Relaxed crystal structures

Ba3Se4I2 (C2/c), relaxed in r2SCAN+rVV10:
{"group": "C2/c", "cell": {"a": 15.175, "b": 10.43, "c": 8.385, "beta": 103.35}, "sites": [["Ba", "4e", 0, 0.1645, 0.25], ["Ba", "8f", 0.1727, 0.4041, 0.7436], ["Se", "8f", 0.0374, 0.3986, 0.9995], ["Se", "8f", 0.1968, 0.295, 0.3857], ["I", "8f", 0.1325, 0.0984, 0.928]]}

Ba5W2O11 (C2/m), relaxed in r2SCAN+rVV10:
{"group": "C2/m", "cell": {"a": 13.134, "b": 5.895, "c": 7.619, "beta": 102.61}, "sites": [["Ba", "2b", 0, 0.5, 0], ["Ba", "4i", 0.6382, 0, 0.5179], ["Ba", "4i", 0.1786, 0, 0.8611], ["W", "4i", 0.085, 0, 0.2607], ["O", "2a", 0, 0, 0], ["O", "4i", 0.163, 0, 0.4936], ["O", "8j", 0.1726, 0.225, 0.18], ["O", "8j", -0.0074, 0.2381, 0.2948]]}

Ba2Bi2O5 (Pbam), relaxed in r2SCAN+rVV10:
{"group": "Pbam", "cell": {"a": 6.095, "b": 11.603, "c": 4.529}, "sites": [["Ba", "4g", 0.3251, 0.3594, 0], ["Bi", "4h", 0.2996, 0.1113, 0.5], ["O", "4g", 0.2742, 0.1208, 0], ["O", "4h", 0.1049, 0.2602, 0.5], ["O", "2b", 0, 0, 0.5]]}

Ba5W2O11 (Immm), relaxed in r2SCAN+rVV10:
{"group": "Immm", "cell": {"a": 12.363, "b": 5.809, "c": 8.098}, "sites": [["Ba", "8m", 0.3504, 0, 0.2502], ["Ba", "2c", 0.5, 0.5, 0], ["W", "4e", 0.1262, 0, 0], ["O", "4g", 0, 0.2273, 0], ["O", "8n", 0.2278, 0.2357, 0], ["O", "8m", 0.1258, 0, 0.2342], ["O", "2b", 0, 0.5, 0.5]]}

Ba5Te2O11 (Immm), relaxed in r2SCAN+rVV10:
{"group": "Immm", "cell": {"a": 12.584, "b": 5.867, "c": 8.052}, "sites": [["Ba", "8m", 0.3485, 0, 0.2456], ["Ba", "2c", 0.5, 0.5, 0], ["Te", "4e", 0.1234, 0, 0], ["O", "4g", 0, 0.2248, 0], ["O", "8n", 0.2264, 0.2367, 0], ["O", "8m", 0.1246, 0, 0.2359], ["O", "2b", 0, 0.5, 0.5]]}

Ba2Bi2O5 (C2/c), relaxed in r2SCAN+rVV10:
{"group": "C2/c", "cell": {"a": 16.549, "b": 7.658, "c": 6.131, "beta": 114.2}, "sites": [["Ba", "8f", 0.3199, 0.3216, 0.3272], ["Bi", "8f", 0.4242, 0.1536, 0.9293], ["O", "8f", 0.3334, 0.3466, 0.8879], ["O", "8f", 0.3398, 0.028, 0.6196], ["O", "4e", 0, 0.2173, 0.25]]}

Ba2Sb2O5 (P21/c), relaxed in r2SCAN+rVV10:
{"group": "P2_1/c", "cell": {"a": 7.16, "b": 7.553, "c": 5.874, "beta": 96.42}, "sites": [["Ba", "4e", 0.1435, 0.0786, 0.264], ["Sb", "4e", 0.3663, 0.8827, 0.7649], ["O", "4e", 0.1913, 0.0791, 0.7779], ["O", "4e", 0.1888, 0.7536, 0.5406], ["O", "2d", 0.5, 0, 0.5]]}

Ba2Bi2O5 (Pmn21), relaxed in r2SCAN+rVV10:
{"group": "Pmn2_1", "cell": {"a": 7.82, "b": 6.38, "c": 6.381}, "sites": [["Ba", "2a", 0, 0.2452, 0.5709], ["Ba", "2a", 0, 0.734, 1.085], ["Bi", "4b", 0.2636, 0.2481, 0.0792], ["O", "4b", 0.2203, 0.4882, 0.3316], ["O", "4b", 0.2203, 0.9923, 0.3124], ["O", "2a", 0, 0.2602, 1.0081]]}

Ba5Te2O11 (C2/m), relaxed in r2SCAN+rVV10:
{"group": "C2/m", "cell": {"a": 13.197, "b": 5.913, "c": 7.697, "beta": 102.47}, "sites": [["Ba", "2b", 0, 0.5, 0], ["Ba", "4i", 0.6369, 0, 0.5157], ["Ba", "4i", 0.1786, 0, 0.849], ["Te", "4i", 0.0859, 0, 0.2543], ["O", "2a", 0, 0, 0], ["O", "4i", 0.166, 0, 0.491], ["O", "8j", 0.1731, 0.2266, 0.1784], ["O", "8j", -0.0061, 0.2393, 0.2938]]}

Ba4Ag3F11 (Immm), relaxed in r2SCAN+rVV10:
{"group": "Immm", "cell": {"a": 12.531, "b": 6.212, "c": 7.735}, "sites": [["Ba", "8m", 0.3426, 0, 0.258], ["Ag", "2c", 0.5, 0.5, 0], ["Ag", "4e", 0.1031, 0, 0], ["F", "4g", 0, 0.3173, 0], ["F", "8n", 0.2529, 0.2383, 0], ["F", "8m", 0.1349, 0, 0.2891], ["F", "2b", 0, 0.5, 0.5]]}

Ba4Ag3F11 (R3m), relaxed in r2SCAN+rVV10:
{"group": "R3m", "cell": {"a": 4.318, "c": 62.996}, "sites": [["Ag", "3a", 0, 0, 0], ["Ag", "3a", 0, 0, 0.7068], ["Ag", "3a", 0, 0, 0.0699], ["Ba", "3a", 0, 0, 0.4501], ["Ba", "3a", 0, 0, 0.8403], ["Ba", "3a", 0, 0, 0.2306], ["Ba", "3a", 0, 0, 0.6207], ["F", "3a", 0, 0, 0.6676], ["F", "3a", 0, 0, 0.0352], ["F", "3a", 0, 0, 0.4059], ["F", "3a", 0, 0, 0.1052], ["F", "3a", 0, 0, 0.798], ["F", "3a", 0, 0, 0.4925], ["F", "3a", 0, 0, 0.1882], ["F", "3a", 0, 0, 0.8829], ["F", "3a", 0, 0, 0.5786], ["F", "3a", 0, 0, 0.2729], ["F", "3a", 0, 0, 0.9646]]}
